Relaxed structures from a DFT study of these cases:
- a 2-atom Cu cluster on monolayer 1T-SnS2
- a single Cu adatom on monolayer 1T-SnS2
- a 3-atom Cu cluster on monolayer 1T-SnS2
- a 4-atom Cu cluster on monolayer 1T-SnS2
- a 5-atom Cu cluster on monolayer 1T-SnS2
- a 6-atom Cu cluster on monolayer 1T-SnS2

They can include metastable forms and reference structures, such as a clean host or a free molecule. Learned potentials proposed many of the starting structures, and made any amorphous part.

A slab (Cu4S32Sn16), relaxed in rev-vdW-DF2:
52
Lattice="14.7316 0 0 7.3658 12.7579 0 0 0 21.5616" pbc="T T F"
S 13.188 5.157 1.788
S 11.06 8.842 1.787
S 8.902 5.139 1.855
S 3.662 2.114 2.004
S 11.048 2.113 2.031
S 14.761 2.096 2.006
S 7.354 8.512 2.03
S 14.752 8.517 2.043
S 9.196 11.736 2.006
S 20.24 11.686 2.035
S 7.358 2.099 2.06
S 5.497 5.323 2.06
S 16.589 5.324 2.052
S 18.417 8.521 2.062
S 12.905 11.704 2.052
S 16.588 11.689 2.062
Sn 11.069 6.39 2.61
Sn 5.454 3.149 3.485
Sn 9.209 3.144 3.494
Sn 12.954 3.16 3.451
Sn 16.572 3.193 3.521
Sn 7.327 6.403 3.493
Sn 14.732 6.384 3.52
Sn 9.213 9.638 3.451
Sn 12.895 9.566 3.519
Sn 20.246 9.582 3.541
Sn 18.421 12.742 3.541
Sn 11.051 12.755 3.521
Sn 22.094 12.756 3.523
Sn 18.4 6.386 3.558
Sn 16.576 9.57 3.552
Sn 14.73 12.742 3.558
S 1.855 1.071 5.005
S 5.493 1.069 5.023
S 9.213 1.065 5.028
S 12.904 1.064 4.995
S 11.104 4.093 5.049
S 3.673 4.223 5.023
S 7.311 4.221 4.994
S 14.723 4.244 4.989
S 5.529 7.446 5.028
S 16.576 7.443 5.032
S 9.097 7.57 5.048
S 7.374 10.643 4.994
S 11.037 10.628 4.988
S 14.734 10.633 5.031
S 18.42 10.635 5.043
Cu 11.09 6.403 5.142
S 13.03 7.523 5.08
Cu 8.053 4.647 6.997
Cu 10.403 4.657 7.044
Cu 9.233 6.681 7.042

A slab (Cu4S32Sn16), relaxed in PBEsol:
52
Lattice="14.5828 0 0 7.2914 12.629 0 0 0 21.3437" pbc="T T F"
S 3.555 2.14 1.809
S 7.382 2.14 1.81
S 12.76 11.475 1.795
S 5.469 5.367 1.884
S 9.113 5.262 2.018
S 16.407 5.262 2.018
S 10.909 8.385 1.986
S 14.611 8.385 1.986
S 7.273 8.467 2.021
S 18.247 8.467 2.021
S 9.019 11.548 1.976
S 16.501 11.547 1.976
S 10.975 2.067 2.073
S 14.544 2.067 2.073
S 12.76 5.218 2.056
S 20.051 11.594 2.111
Sn 5.469 3.17 3.081
Sn 10.927 12.57 3.218
Sn 14.593 12.57 3.218
Sn 9.157 3.147 3.421
Sn 16.363 3.147 3.42
Sn 12.76 9.446 3.407
Sn 10.94 6.313 3.511
Sn 14.579 6.314 3.512
Sn 7.285 6.38 3.453
Sn 18.234 6.38 3.453
Sn 9.126 9.461 3.498
Sn 16.393 9.461 3.498
Sn 12.76 3.16 3.589
Sn 20.051 9.487 3.56
Sn 18.246 12.606 3.603
Sn 21.856 12.606 3.602
S 5.468 1.058 4.682
S 3.743 4.164 4.885
S 7.194 4.164 4.886
S 10.967 10.56 4.867
S 14.553 10.56 4.868
S 2.058 1.139 5
S 8.879 1.139 5.001
S 10.9 4.208 5.002
S 14.62 4.207 5.001
S 5.469 7.37 4.992
S 9.109 7.371 4.978
S 12.76 7.393 4.964
S 16.411 7.372 4.978
S 7.318 10.489 5.039
S 18.202 10.489 5.04
S 12.761 1.065 5.089
Cu 3.876 2.023 6.067
Cu 7.061 2.023 6.067
Cu 5.468 3.851 6.298
Cu 5.468 2.161 7.884

A slab (Cu4S32Sn16), relaxed in rev-vdW-DF2:
52
Lattice="14.7316 0 0 7.3658 12.7579 0 0 0 21.5616" pbc="T T F"
S 3.597 2.168 1.831
S 7.453 2.169 1.831
S 12.89 11.586 1.822
S 5.524 5.412 1.899
S 9.212 5.314 2.043
S 16.568 5.314 2.042
S 11.023 8.471 2.019
S 14.757 8.47 2.019
S 7.351 8.554 2.045
S 18.429 8.554 2.045
S 9.122 11.659 1.996
S 16.658 11.658 1.996
S 11.086 2.099 2.09
S 14.694 2.098 2.09
S 12.89 5.274 2.086
S 20.255 11.706 2.125
Sn 5.525 3.205 3.111
Sn 11.041 12.699 3.255
Sn 14.739 12.699 3.255
Sn 9.249 3.179 3.454
Sn 16.531 3.179 3.453
Sn 7.359 6.443 3.486
Sn 18.421 6.443 3.485
Sn 12.89 9.542 3.453
Sn 9.221 9.557 3.539
Sn 16.559 9.557 3.539
Sn 12.89 3.193 3.624
Sn 11.052 6.377 3.554
Sn 14.728 6.377 3.554
Sn 20.256 9.582 3.593
Sn 18.433 12.733 3.626
Sn 22.078 12.733 3.624
S 5.524 1.078 4.729
S 3.789 4.207 4.927
S 7.259 4.207 4.927
S 11.077 10.663 4.923
S 14.703 10.662 4.924
S 2.068 1.157 5.049
S 5.524 7.45 5.036
S 9.2 7.446 5.029
S 16.581 7.446 5.028
S 12.89 7.466 5.019
S 12.892 1.075 5.128
S 8.98 1.157 5.051
S 11.011 4.247 5.051
S 14.77 4.247 5.05
S 7.391 10.597 5.083
S 18.389 10.596 5.084
Cu 3.9 2.026 6.166
Cu 7.147 2.026 6.166
Cu 5.524 3.882 6.392
Cu 5.523 2.177 8.004

A slab (Cu5S32Sn16, net moment 1 μB), relaxed in r2SCAN+rVV10:
53
Lattice="14.6212 0 0 7.3106 12.6623 0 0 0 21.4" pbc="T T F"
S 7.388 8.091 1.536
S 9.164 5.213 1.938
S 12.829 5.324 1.923
S 18.17 8.38 1.912
S 20.116 11.845 1.871
S 7.289 2.039 1.992
S 3.664 2.07 2.022
S 10.94 2.056 1.952
S 14.663 2.136 1.98
S 5.456 5.223 1.977
S 16.456 5.298 1.966
S 11.032 8.437 2.011
S 9.126 11.784 1.966
S 14.64 8.47 2.065
S 12.775 11.569 2.093
S 16.451 11.59 2.06
Sn 5.609 9.49 2.812
Sn 8.95 9.484 3.024
Sn 9.15 3.118 3.425
Sn 12.774 3.201 3.352
Sn 16.459 3.217 3.438
Sn 7.329 6.237 3.359
Sn 3.642 6.306 3.441
Sn 11.011 6.276 3.406
Sn 3.68 0.001 3.53
Sn 14.576 0.109 3.505
Sn 5.491 3.124 3.466
Sn 14.639 6.344 3.475
Sn 14.631 12.65 3.532
Sn 18.274 12.655 3.519
Sn 12.816 9.468 3.556
Sn 16.484 9.514 3.559
S 12.736 1.226 4.9
S 3.645 4.213 4.925
S 7.319 4.174 4.885
S 11.016 4.2 4.869
S 14.614 4.233 4.893
S 1.873 1.057 5.014
S 5.492 1.067 4.984
S 9.142 1.065 4.964
S 12.789 7.342 4.959
S 16.488 7.363 4.951
S 14.617 10.54 5.008
S 18.216 10.59 5.028
S 5.538 7.166 5.058
S 9.182 6.95 5.157
Cu 5.704 9.42 5.342
S 11.15 10.694 5.305
Cu 9.498 9.101 5.497
S 6.866 11.299 5.804
Cu 9.082 11.438 5.817
Cu 7.379 7.738 6.206
Cu 7.733 9.828 7.096

A slab (Cu5S32Sn16, net moment 1 μB), relaxed in r2SCAN+rVV10:
53
Lattice="14.6212 0 0 7.3106 12.6623 0 0 0 21.4" pbc="T T F"
S 7.237 1.766 1.531
S 11.079 2.054 1.912
S 9.122 5.513 1.881
S 12.768 11.539 1.941
S 9.108 11.643 1.925
S 3.588 2.109 2.003
S 5.494 5.451 1.961
S 10.993 8.391 1.964
S 14.634 8.371 1.995
S 18.267 8.4 2.015
S 7.28 8.469 1.98
S 16.48 11.556 1.968
S 20.103 11.629 1.954
S 14.603 2.139 2.063
S 16.462 5.236 2.09
S 12.789 5.258 2.065
Sn 9.01 3.152 2.814
Sn 5.665 3.152 3.024
Sn 12.784 9.449 3.433
Sn 9.159 9.531 3.366
Sn 20.094 9.551 3.429
Sn 10.918 12.61 3.403
Sn 14.607 12.567 3.351
Sn 18.296 12.635 3.427
Sn 14.603 0.013 3.47
Sn 10.967 6.322 3.534
Sn 14.608 6.318 3.535
Sn 18.248 6.334 3.518
Sn 7.352 6.445 3.502
Sn 16.442 9.456 3.461
Sn 16.422 3.136 3.553
Sn 12.756 3.183 3.564
S 12.748 1.028 4.946
S 9.186 7.553 4.916
S 10.927 10.528 4.874
S 14.616 10.51 4.883
S 18.283 10.544 4.921
S 7.32 10.566 4.893
S 9.098 0.844 5.049
S 1.822 1.01 4.958
S 14.62 4.207 5.01
S 11.035 4.26 5.049
S 5.437 7.384 5.007
S 12.788 7.4 4.972
S 16.439 7.399 4.981
S 5.419 0.613 5.169
Cu 8.939 3.099 5.35
S 3.473 4.359 5.296
Cu 5.108 2.764 5.496
S 7.77 4.979 5.81
Cu 5.544 5.101 5.8
Cu 7.243 1.411 6.16
Cu 6.883 3.492 7.071

A slab (Cu5S32Sn16, net moment 0.7 μB), relaxed in r2SCAN+rVV10:
53
Lattice="14.6212 0 0 7.3106 12.6623 0 0 0 21.4" pbc="T T F"
S 14.598 2.348 1.584
S 9.38 11.44 1.813
S 3.728 2.061 1.91
S 12.724 5.34 1.887
S 16.503 5.349 1.891
S 19.848 11.445 1.913
S 10.893 2.047 2.018
S 9.084 5.263 2.039
S 14.646 8.522 2.037
S 7.349 2.084 2.054
S 5.493 5.279 2.06
S 7.276 8.447 2.109
S 10.958 8.468 2.058
S 18.276 8.471 2.142
S 12.871 11.589 2.06
S 16.468 11.61 2.155
Sn 0.007 0.001 2.587
Sn 1.833 3.163 3.109
Sn 12.72 3.188 3.277
Sn 14.575 6.383 3.307
Sn 11.029 12.622 3.437
Sn 5.538 3.134 3.47
Sn 9.127 3.184 3.534
Sn 10.937 6.347 3.469
Sn 18.292 6.362 3.488
Sn 12.787 9.49 3.542
Sn 7.309 6.328 3.56
Sn 5.502 9.499 3.63
Sn 9.127 9.496 3.55
Sn 16.449 9.534 3.631
Sn 14.646 12.658 3.592
Sn 18.285 12.661 3.623
S 14.63 4.179 4.707
S 1.915 1.175 4.904
S 3.573 4.161 4.893
S 10.989 4.241 4.905
S 12.823 7.357 4.928
S 5.476 1.051 4.982
S 9.135 1.098 5.045
S 7.305 4.208 5.005
S 5.463 7.348 5.035
S 9.152 7.37 4.999
S 10.966 10.576 4.977
Cu 14.595 0.024 5.09
S 12.756 1.288 5.122
S 16.385 7.147 5.056
S 7.331 10.45 5.105
S 14.577 10.536 5.068
S 18.318 10.561 5.103
Cu 14.631 2.363 6.16
Cu 16.256 5.092 6.153
Cu 2.455 2.799 6.354
Cu 15.629 3.62 7.967

A slab (Cu5S32Sn16, net moment 0.8 μB), relaxed in r2SCAN+rVV10:
53
Lattice="14.6212 0 0 7.3106 12.6623 0 0 0 21.4" pbc="T T F"
S 7.462 8.23 1.665
S 20.027 11.869 1.706
S 18.05 8.3 1.847
S 9.141 11.665 1.834
S 11.09 8.348 1.944
S 3.649 2.163 2.05
S 14.637 2.225 1.998
S 12.834 11.603 2.01
S 7.293 2.122 2.091
S 10.939 2.15 2.077
S 5.454 5.251 2.095
S 9.163 5.288 2.122
S 12.809 5.279 2.072
S 16.47 5.289 2.098
S 14.665 8.427 2.058
S 16.427 11.618 2.062
Sn 5.487 9.501 2.549
Sn 9.174 9.455 3.109
Sn 14.576 0.085 3.239
Sn 3.669 0.029 3.378
Sn 7.305 0.012 3.541
Sn 10.937 0.018 3.514
Sn 12.776 3.187 3.547
Sn 7.266 6.301 3.544
Sn 11.017 6.305 3.547
Sn 12.858 9.473 3.467
Sn 16.461 9.516 3.548
Sn 5.486 3.151 3.586
Sn 9.131 3.17 3.586
Sn 16.456 3.217 3.558
Sn 3.662 6.333 3.576
Sn 14.636 6.326 3.57
S 7.362 10.603 4.694
S 1.771 0.885 4.947
S 12.85 1.012 4.902
S 10.928 10.525 4.882
S 5.447 1.016 4.993
S 9.123 1.056 5.023
S 14.612 4.201 5.043
S 12.79 7.397 5.014
S 16.476 7.405 5.016
S 9.184 7.474 4.955
S 14.598 10.558 4.992
S 3.648 4.197 5.05
S 7.305 4.201 5.055
S 10.99 4.239 5.053
S 5.476 7.263 5.111
Cu 20.071 9.469 5.054
S 18.174 10.633 5.052
Cu 9.049 11.552 6.096
Cu 9.703 9.182 6.298
Cu 7.398 9.812 6.72
Cu 9.062 10.387 8.219

A slab (Cu5S32Sn16, net moment 1 μB), relaxed in r2SCAN+rVV10:
53
Lattice="14.6212 0 0 7.3106 12.6623 0 0 0 21.4" pbc="T T F"
S 10.758 2.351 1.496
S 20.337 11.435 1.812
S 14.79 2.026 1.893
S 12.82 5.457 1.944
S 16.247 11.474 1.873
S 7.256 2.09 2.002
S 5.43 5.282 2.04
S 9.114 5.342 1.985
S 7.281 8.436 2.037
S 10.99 8.451 2.023
S 9.195 11.579 2.004
S 12.79 11.588 2.031
S 3.635 2.137 2.06
S 16.439 5.267 2.117
S 14.642 8.427 2.124
S 18.27 8.429 2.085
Sn 10.99 0.033 2.655
Sn 12.754 3.14 2.797
Sn 9.071 3.21 3.355
Sn 7.382 12.584 3.431
Sn 3.675 0.002 3.504
Sn 5.451 3.183 3.512
Sn 7.277 6.348 3.495
Sn 10.942 6.38 3.478
Sn 9.144 9.471 3.484
Sn 12.801 9.494 3.536
Sn 20.091 9.491 3.536
Sn 14.584 12.641 3.473
Sn 16.446 3.168 3.585
Sn 14.637 6.33 3.618
Sn 18.271 6.328 3.567
Sn 16.473 9.498 3.579
S 7.3 4.226 4.92
S 7.34 10.515 4.944
S 1.846 1.021 4.961
S 5.495 1.051 4.966
S 9.031 1.237 5.037
S 3.666 4.211 5.026
S 10.759 4.265 4.99
S 5.486 7.384 5.003
S 9.147 7.396 4.966
S 12.749 7.374 5.009
S 16.459 7.4 5.048
S 10.971 10.539 4.971
S 14.626 10.587 4.994
S 14.73 4.289 5.125
S 18.282 10.465 5.053
Cu 11 0.1 5.159
S 13.115 0.864 5.228
Cu 12.773 3.171 5.328
Cu 10.486 2.341 6.336
Cu 12.434 1.333 7.199
Cu 11.996 3.536 7.688

A slab (Cu5S32Sn16), relaxed in r2SCAN+rVV10:
53
Lattice="14.6212 0 0 7.3106 12.6623 0 0 0 21.4" pbc="T T F"
S 3.671 2.135 1.927
S 14.595 2.095 1.936
S 5.493 5.275 1.946
S 16.496 5.264 1.903
S 14.776 8.375 1.874
S 12.808 11.746 1.915
S 7.326 2.112 2.003
S 10.959 2.098 2.001
S 9.14 5.269 2.03
S 12.768 5.271 1.983
S 10.797 8.351 1.97
S 7.315 8.458 2.047
S 18.298 8.461 1.999
S 9.128 11.598 2.01
S 16.429 11.621 2.035
S 20.092 11.608 2.012
Sn 12.8 9.452 3.021
Sn 3.633 0.093 3.417
Sn 1.825 3.156 3.373
Sn 14.686 6.242 3.352
Sn 3.691 6.318 3.415
Sn 7.305 0.039 3.498
Sn 10.972 0.011 3.5
Sn 14.608 0.023 3.462
Sn 12.799 3.14 3.453
Sn 5.488 3.177 3.453
Sn 9.138 3.151 3.48
Sn 7.257 6.304 3.458
Sn 10.957 6.271 3.493
Sn 9.092 9.533 3.522
Sn 16.5 9.517 3.465
Sn 20.105 9.512 3.495
S 1.807 1.142 4.889
S 5.463 1.09 4.938
S 3.64 4.228 4.881
S 7.297 4.22 4.942
S 14.689 4.178 4.863
S 5.456 7.381 4.945
S 16.38 7.399 4.948
S 9.136 1.079 4.966
S 12.803 1.067 4.956
S 10.951 4.168 4.952
S 9.098 7.357 4.995
S 18.306 10.546 4.966
S 7.269 10.578 4.977
S 12.888 6.869 5.198
S 10.667 10.886 5.172
S 14.94 10.707 5.334
Cu 12.76 10.305 5.433
Cu 14.367 8.522 5.588
Cu 12.185 8.169 6.763
Cu 9.862 7.974 6.92
Cu 10.9 10.027 7.174

A slab (Cu5S32Sn16), relaxed in r2SCAN+rVV10:
53
Lattice="14.6212 0 0 7.3106 12.6623 0 0 0 21.4" pbc="T T F"
S 14.389 8.361 1.582
S 18.543 8.318 1.815
S 12.752 5.184 1.882
S 16.539 5.225 1.915
S 10.874 8.482 1.889
S 16.461 11.909 1.909
S 9.087 5.203 2.032
S 9.12 11.65 2.038
S 12.81 11.694 2.012
S 3.697 2.098 2.054
S 7.312 2.096 2.148
S 10.933 2.109 2.134
S 14.625 2.107 2.056
S 5.534 5.216 2.064
S 7.292 8.445 2.056
S 20.084 11.632 2.101
Sn 16.444 9.489 2.597
Sn 14.623 6.332 3.11
Sn 10.907 6.344 3.299
Sn 12.742 9.55 3.281
Sn 3.718 6.302 3.442
Sn 3.638 -0.001 3.534
Sn 1.884 3.135 3.473
Sn 12.774 3.135 3.479
Sn 7.312 6.343 3.543
Sn 9.113 9.514 3.471
Sn 0.001 0.001 3.557
Sn 5.498 3.146 3.594
Sn 9.103 3.144 3.614
Sn 20.096 9.509 3.553
Sn 18.282 12.639 3.627
Sn 14.626 12.655 3.619
S 12.815 7.403 4.719
S 14.624 4.303 4.903
S 16.401 7.254 4.928
S 9.188 7.382 4.927
S 10.962 10.511 4.909
S 5.448 1.044 5.049
S 1.833 1.069 5.007
S 12.816 1.098 5.03
S 3.654 4.229 4.988
S 11.138 4.385 5.043
S 5.463 7.378 4.985
S 7.336 10.544 5
S 9.151 1.036 5.095
S 7.318 4.247 5.065
Cu 16.431 9.513 5.094
S 14.395 10.453 5.118
S 18.386 10.592 5.122
Cu 12.865 5.511 6.144
Cu 14.437 8.305 6.146
Cu 15.257 5.959 6.349
Cu 13.813 6.814 7.946

A slab (Cu5S32Sn16, net moment 1 μB), relaxed in r2SCAN+rVV10:
53
Lattice="14.6212 0 0 7.3106 12.6623 0 0 0 21.4" pbc="T T F"
S 3.915 2.306 1.476
S 14.365 2.306 1.474
S 9.141 11.292 1.522
S 16.449 5.404 1.913
S 7.372 2.098 2.029
S 10.906 2.097 2.026
S 5.491 5.327 2.017
S 9.138 5.285 2.039
S 12.785 5.33 2.013
S 12.912 11.554 1.981
S 19.984 11.552 1.98
S 7.303 8.445 2.093
S 10.976 8.445 2.093
S 14.614 8.515 2.056
S 18.283 8.512 2.056
S 16.449 11.63 2.107
Sn 0.102 0.116 2.681
Sn 3.55 0.117 2.677
Sn 1.828 3.102 2.909
Sn 5.523 3.157 3.384
Sn 12.756 3.158 3.377
Sn 14.605 6.399 3.434
Sn 18.291 6.397 3.437
Sn 9.139 3.188 3.534
Sn 7.327 6.337 3.537
Sn 10.949 6.338 3.536
Sn 9.138 9.514 3.546
Sn 7.317 0.023 3.584
Sn 10.96 0.022 3.583
Sn 5.506 9.51 3.588
Sn 12.77 9.51 3.59
Sn 16.449 9.524 3.551
Cu 1.829 0.983 4.371
S 3.668 4.097 4.823
S 14.61 4.092 4.818
S 7.291 4.231 4.949
S 10.988 4.23 4.946
S 16.447 7.326 4.947
S 9.139 1.077 5.022
S 5.429 7.344 4.992
S 12.845 7.343 4.992
S 9.138 7.378 5.002
S 14.619 10.548 5.028
S 18.277 10.548 5.028
S 5.629 1.189 5.06
S 12.65 1.19 5.058
S 7.308 10.392 5.106
S 10.966 10.395 5.106
Cu 11.112 12.607 5.302
Cu 21.79 12.604 5.306
Cu 3.069 2.374 6.006
Cu 15.176 2.356 5.998
S 1.824 0.679 6.669

A slab (Cu5S32Sn16), relaxed in PBEsol:
53
Lattice="14.5828 0 0 7.2914 12.629 0 0 0 21.3437" pbc="T T F"
S 16.45 5.258 1.835
S 3.671 2.119 1.871
S 14.545 2.085 1.894
S 5.489 5.264 1.892
S 14.725 8.363 1.86
S 12.78 11.688 1.93
S 7.314 2.093 1.976
S 10.927 2.095 1.982
S 9.139 5.268 2.039
S 12.712 5.278 1.989
S 10.77 8.322 2.026
S 7.317 8.444 2.041
S 18.25 8.45 1.956
S 9.109 11.549 2.006
S 16.381 11.599 2.019
S 20.038 11.579 1.988
Sn 12.773 9.417 3.089
Sn 1.823 3.15 3.31
Sn 14.659 6.228 3.316
Sn 14.573 0.024 3.441
Sn 3.625 0.102 3.398
Sn 12.767 3.133 3.436
Sn 5.475 3.171 3.409
Sn 3.683 6.301 3.358
Sn 7.232 6.286 3.436
Sn 16.46 9.491 3.441
Sn 7.283 0.039 3.503
Sn 10.944 0.011 3.487
Sn 9.111 3.143 3.472
Sn 20.054 9.488 3.477
Sn 10.928 6.255 3.561
Sn 9.067 9.509 3.563
S 3.623 4.221 4.834
S 14.665 4.175 4.832
S 5.443 1.105 4.928
S 12.775 1.065 4.945
S 1.802 1.158 4.864
S 7.266 4.207 4.927
S 5.426 7.355 4.92
S 16.327 7.382 4.924
S 9.112 1.069 4.971
S 10.929 4.129 4.972
S 9.04 7.326 5.034
S 18.252 10.516 4.958
S 7.236 10.566 4.987
S 10.643 10.896 5.2
S 12.872 6.791 5.273
S 14.912 10.672 5.352
Cu 14.307 8.494 5.52
Cu 12.736 10.345 5.489
Cu 12.115 8.184 6.703
Cu 9.799 7.991 6.927
Cu 10.844 10.035 7.189

A slab (Cu5S32Sn16), relaxed in rev-vdW-DF2:
53
Lattice="14.7316 0 0 7.3658 12.7579 0 0 0 21.5616" pbc="T T F"
S 3.703 2.148 1.923
S 14.701 2.11 1.936
S 5.536 5.314 1.937
S 16.626 5.301 1.885
S 14.889 8.44 1.876
S 12.907 11.823 1.943
S 7.383 2.126 2.005
S 11.04 2.115 2.009
S 9.217 5.308 2.041
S 12.858 5.321 1.996
S 10.867 8.408 2
S 7.37 8.526 2.049
S 18.439 8.528 1.995
S 9.199 11.681 2.021
S 16.553 11.713 2.045
S 20.244 11.698 2.021
Sn 12.898 9.51 3.111
Sn 14.812 6.296 3.348
Sn 3.665 0.098 3.439
Sn 1.84 3.181 3.381
Sn 3.723 6.364 3.424
Sn 7.356 0.047 3.522
Sn 11.056 0.011 3.528
Sn 14.722 0.025 3.487
Sn 5.53 3.202 3.471
Sn 9.206 3.176 3.508
Sn 12.897 3.165 3.477
Sn 11.035 6.321 3.538
Sn 7.307 6.351 3.47
Sn 16.625 9.581 3.478
Sn 20.256 9.584 3.519
Sn 9.155 9.601 3.552
S 1.822 1.16 4.929
S 14.805 4.227 4.892
S 3.665 4.26 4.913
S 5.506 1.107 4.986
S 9.203 1.082 5.015
S 12.902 1.075 5.002
S 11.037 4.195 5.003
S 7.35 4.255 4.981
S 5.495 7.434 4.981
S 9.144 7.404 5.047
S 16.492 7.456 4.979
S 18.44 10.623 5.01
S 7.323 10.661 5.025
S 10.751 10.987 5.237
S 12.989 6.896 5.281
S 15.064 10.783 5.408
Cu 14.451 8.592 5.635
Cu 12.869 10.48 5.561
Cu 12.196 8.255 6.772
Cu 9.848 8.048 7.009
Cu 10.903 10.121 7.274

A slab (Cu5S32Sn16), relaxed in PBEsol:
53
Lattice="14.5828 0 0 7.2914 12.629 0 0 0 21.3437" pbc="T T F"
S 14.359 8.344 1.556
S 12.717 5.163 1.842
S 18.498 8.295 1.806
S 10.843 8.464 1.843
S 16.509 5.2 1.904
S 16.407 11.881 1.92
S 3.69 2.095 2.048
S 14.596 2.102 2.047
S 5.517 5.193 2.044
S 9.056 5.165 2.011
S 7.264 8.423 2.024
S 9.096 11.627 2.02
S 12.787 11.684 2.002
S 10.889 2.098 2.125
S 20.029 11.606 2.089
S 7.297 2.084 2.151
Sn 16.401 9.461 2.595
Sn 14.582 6.308 3.083
Sn 12.701 9.527 3.244
Sn 10.876 6.327 3.258
Sn 3.716 6.279 3.435
Sn 9.086 9.49 3.445
Sn 3.629 -0.001 3.534
Sn 1.884 3.123 3.479
Sn 12.737 3.124 3.462
Sn 7.296 6.324 3.522
Sn 20.047 9.483 3.54
Sn 0 0.001 3.554
Sn 7.293 0 3.641
Sn 5.484 3.138 3.6
Sn 9.076 3.132 3.632
Sn 18.235 12.611 3.629
S 12.782 7.385 4.696
S 14.579 4.299 4.899
S 16.353 7.258 4.898
S 9.173 7.363 4.902
S 10.939 10.472 4.896
S 1.827 1.063 5.018
S 12.784 1.099 5.035
S 3.64 4.226 5
S 11.12 4.397 5.031
S 5.454 7.36 4.979
S 7.317 10.509 4.996
S 5.427 1.044 5.072
S 9.132 1.035 5.123
S 7.293 4.247 5.075
Cu 16.393 9.499 5.097
S 14.356 10.402 5.107
S 18.332 10.556 5.117
Cu 12.835 5.503 6.086
Cu 14.392 8.282 6.091
Cu 15.221 5.954 6.291
Cu 13.775 6.8 7.898

A slab (Cu5S32Sn16), relaxed in rev-vdW-DF2:
53
Lattice="14.7316 0 0 7.3658 12.7579 0 0 0 21.5616" pbc="T T F"
S 14.495 8.421 1.57
S 18.694 8.378 1.828
S 12.843 5.218 1.87
S 16.675 5.256 1.921
S 10.949 8.547 1.881
S 16.582 12.009 1.929
S 9.15 5.229 2.037
S 12.909 11.793 2.019
S 3.725 2.114 2.069
S 11.009 2.123 2.146
S 14.742 2.122 2.071
S 5.575 5.25 2.072
S 7.345 8.51 2.061
S 9.188 11.739 2.05
S 20.237 11.721 2.115
S 7.364 2.11 2.161
Sn 16.564 9.559 2.62
Sn 14.73 6.374 3.11
Sn 10.986 6.39 3.305
Sn 12.832 9.62 3.28
Sn 1.902 3.155 3.507
Sn 12.868 3.158 3.501
Sn 3.752 6.347 3.468
Sn 9.179 9.587 3.498
Sn 0 0 3.593
Sn 5.538 3.17 3.631
Sn 9.163 3.16 3.648
Sn 7.37 6.391 3.569
Sn 20.251 9.578 3.582
Sn 11.029 12.756 3.57
Sn 7.369 0.001 3.656
Sn 18.422 12.739 3.661
S 12.92 7.459 4.745
S 14.732 4.348 4.942
S 16.518 7.327 4.95
S 11.052 10.581 4.949
S 3.68 4.265 5.041
S 5.506 7.433 5.034
S 9.266 7.435 4.966
S 1.845 1.078 5.063
S 5.487 1.053 5.108
S 12.914 1.112 5.083
S 7.373 4.282 5.119
S 11.229 4.433 5.082
S 7.391 10.619 5.051
S 9.223 1.049 5.156
Cu 16.566 9.609 5.162
S 14.5 10.519 5.161
S 18.529 10.674 5.176
Cu 12.951 5.549 6.188
Cu 14.521 8.385 6.195
Cu 15.378 6.018 6.386
Cu 13.916 6.864 8.02

A slab (Cu6S32Sn16), relaxed in r2SCAN+rVV10:
54
Lattice="14.6212 0 0 7.3106 12.6623 0 0 0 21.4" pbc="T T F"
S 3.589 2.337 1.817
S 8.954 11.47 1.818
S 12.968 11.492 1.87
S 7.334 2.111 2.026
S 10.937 2.112 1.995
S 14.643 2.105 1.991
S 5.516 5.329 2.008
S 9.159 5.279 2.033
S 12.767 5.301 2
S 16.436 5.271 2.039
S 7.319 8.442 2.044
S 18.279 8.449 1.992
S 14.587 8.467 2.019
S 16.457 11.626 1.986
S 20.062 11.579 1.977
S 10.98 8.44 2.068
Sn 3.622 0.006 2.707
Sn 12.738 3.143 3.441
Sn 16.425 3.163 3.433
Sn 3.702 6.385 3.423
Sn 14.579 6.39 3.427
Sn 21.855 12.619 3.409
Sn 10.963 0.002 3.487
Sn 5.543 3.177 3.488
Sn 9.148 3.185 3.511
Sn 7.332 6.336 3.514
Sn 10.966 6.322 3.521
Sn 5.488 9.485 3.49
Sn 9.145 9.483 3.537
Sn 16.447 9.545 3.454
Sn 14.673 12.65 3.468
Sn 12.768 9.501 3.554
S 12.78 1.011 4.939
S 18.288 10.543 4.947
S 7.289 10.575 4.942
S 1.687 1.031 4.967
S 9.168 1.056 4.952
S 10.957 4.212 4.98
S 14.57 4.226 5.005
S 3.672 4.275 4.994
S 7.369 4.251 4.992
S 16.481 7.337 4.998
S 5.473 7.403 4.966
S 9.143 7.366 4.992
S 12.807 7.373 4.988
S 14.616 10.558 4.955
S 5.713 1.07 5.123
S 10.964 10.409 5.086
Cu 3.717 0.003 5.196
Cu 16.457 5.441 6.165
Cu 15.443 3.381 6.832
Cu 4.585 1.715 6.853
Cu 2.26 1.484 7.004
Cu 3.167 3.614 7.035

A slab (Cu6S32Sn16), relaxed in r2SCAN+rVV10:
54
Lattice="14.6212 0 0 7.3106 12.6623 0 0 0 21.4" pbc="T T F"
S 3.588 2.358 1.789
S 8.939 11.459 1.831
S 12.99 11.481 1.856
S 7.33 2.112 2.023
S 10.939 2.112 1.987
S 14.63 2.091 1.986
S 5.518 5.332 2.002
S 9.16 5.277 2.027
S 12.772 5.306 1.998
S 16.423 5.282 2.032
S 14.61 8.471 2.026
S 18.267 8.453 2.007
S 16.467 11.622 1.99
S 20.059 11.574 1.991
S 7.318 8.44 2.056
S 10.976 8.444 2.064
Sn 3.637 0.02 2.708
Sn 12.742 3.138 3.433
Sn 16.426 3.158 3.415
Sn 3.704 6.372 3.425
Sn 14.581 6.384 3.424
Sn 21.863 12.615 3.419
Sn 10.962 0.006 3.486
Sn 5.535 3.171 3.487
Sn 9.146 3.184 3.507
Sn 7.331 6.332 3.509
Sn 10.962 6.327 3.515
Sn 5.49 9.484 3.505
Sn 9.152 9.494 3.542
Sn 16.449 9.547 3.463
Sn 14.668 12.651 3.467
Sn 12.769 9.514 3.55
S 12.775 1.021 4.938
S 1.67 1.054 4.989
S 9.173 1.057 4.95
S 10.969 4.212 4.968
S 14.554 4.223 4.979
S 3.676 4.273 4.998
S 7.368 4.253 4.988
S 16.453 7.319 4.995
S 5.475 7.4 4.972
S 9.14 7.372 4.99
S 12.816 7.369 4.974
S 18.273 10.539 4.956
S 7.296 10.57 4.958
S 14.638 10.555 4.96
S 5.719 1.062 5.132
S 10.965 10.406 5.095
Cu 3.694 0.008 5.202
Cu 16.476 5.447 6.207
Cu 15.479 3.355 6.784
Cu 4.626 1.735 6.868
Cu 2.311 1.468 7.013
Cu 3.191 3.617 7.046
